Relaxed crystal structures

Rb2HfS3 (Cmcm), relaxed in r2SCAN+rVV10:
{"group": "Cmcm", "cell": {"a": 12.138, "b": 8.767, "c": 6.772}, "sites": [["Rb", "8g", 0.1564, 0.1626, 0.25], ["Hf", "4c", 0, 0.5841, 0.25], ["S", "4c", 0, 0.8502, 0.25], ["S", "8e", 0.3603, 0, 0]]}

K2HfSe3 (R-3), relaxed in r2SCAN+rVV10:
{"group": "R-3", "cell": {"a": 7.123, "c": 22.974}, "sites": [["K", "3a", 0, 0, 0], ["K", "3b", 0, 0, 0.5], ["K", "6c", 0, 0, 0.1562], ["Hf", "6c", 0, 0, 0.3328], ["Se", "18f", 0.3899, 0.0021, 0.0679]]}

Rb2HfSe3 (R-3), relaxed in r2SCAN+rVV10:
{"group": "R-3", "cell": {"a": 7.245, "c": 23.906}, "sites": [["Rb", "3a", 0, 0, 0], ["Rb", "3b", 0, 0, 0.5], ["Rb", "6c", 0, 0, 0.1539], ["Hf", "6c", 0, 0, 0.3329], ["Se", "18f", 0.4056, 0.003, 0.0658]]}

Na2HfSe3 (R-3), relaxed in r2SCAN+rVV10:
{"group": "R-3", "cell": {"a": 6.823, "c": 20.935}, "sites": [["Na", "3a", 0, 0, 0], ["Na", "3b", 0, 0, 0.5], ["Na", "6c", 0, 0, 0.1592], ["Hf", "6c", 0, 0, 0.3328], ["Se", "18f", 0.3615, 0.0011, 0.0743]]}

K2HfSe3 (P-31m), relaxed in r2SCAN+rVV10:
{"group": "P-31m", "cell": {"a": 7.123, "c": 7.73}, "sites": [["K", "1a", 0, 0, 0], ["K", "1b", 0, 0, 0.5], ["K", "2d", "1/3", "2/3", 0.5], ["Hf", "2c", "1/3", "2/3", 0], ["Se", "6k", 0.3852, 0, 0.2008]]}

Li2HfS3 (R-3), relaxed in r2SCAN+rVV10:
{"group": "R-3", "cell": {"a": 6.285, "c": 18.456}, "sites": [["Li", "3a", 0, 0, 0], ["Li", "3b", 0, 0, 0.5], ["Li", "6c", 0, 0, 0.1588], ["Hf", "6c", 0, 0, 0.3323], ["S", "18f", 0.3449, -0.0003, 0.0804]]}

Na2HfSe3 (P-31m), relaxed in r2SCAN+rVV10:
{"group": "P-31m", "cell": {"a": 6.815, "c": 7.013}, "sites": [["Na", "1a", 0, 0, 0], ["Na", "1b", 0, 0, 0.5], ["Na", "2d", "1/3", "2/3", 0.5], ["Hf", "2c", "1/3", "2/3", 0], ["Se", "6k", 0.3583, 0, 0.2212]]}

Na2HfSe3 (C2/c), relaxed in r2SCAN+rVV10:
{"group": "C2/c", "cell": {"a": 6.885, "b": 11.918, "c": 13.801, "beta": 99.66}, "sites": [["Hf", "4e", 0, 0.4171, 0.25], ["Hf", "4e", 0, 0.7485, 0.25], ["Na", "4e", 0, 0.0848, 0.25], ["Na", "4d", 0.25, 0.25, 0.5], ["Na", "8f", 0.236, 0.079, 0.0001], ["Se", "8f", 0.1428, 0.2642, 0.1378], ["Se", "8f", 0.1022, 0.5836, 0.1374], ["Se", "8f", 0.1415, 0.9045, 0.1382]]}

Na2HfSe3 (Fddd), relaxed in r2SCAN+rVV10:
{"group": "Fddd", "origin": 2, "cell": {"a": 8.172, "b": 11.38, "c": 23.843}, "sites": [["Hf", "16g", 0.125, 0.125, 0.7097], ["Na", "16g", 0.125, 0.125, 0.0473], ["Na", "16g", 0.125, 0.125, 0.877], ["Se", "16e", 0.8435, 0.125, 0.125], ["Se", "32h", 0.6329, 0.3614, 0.035]]}
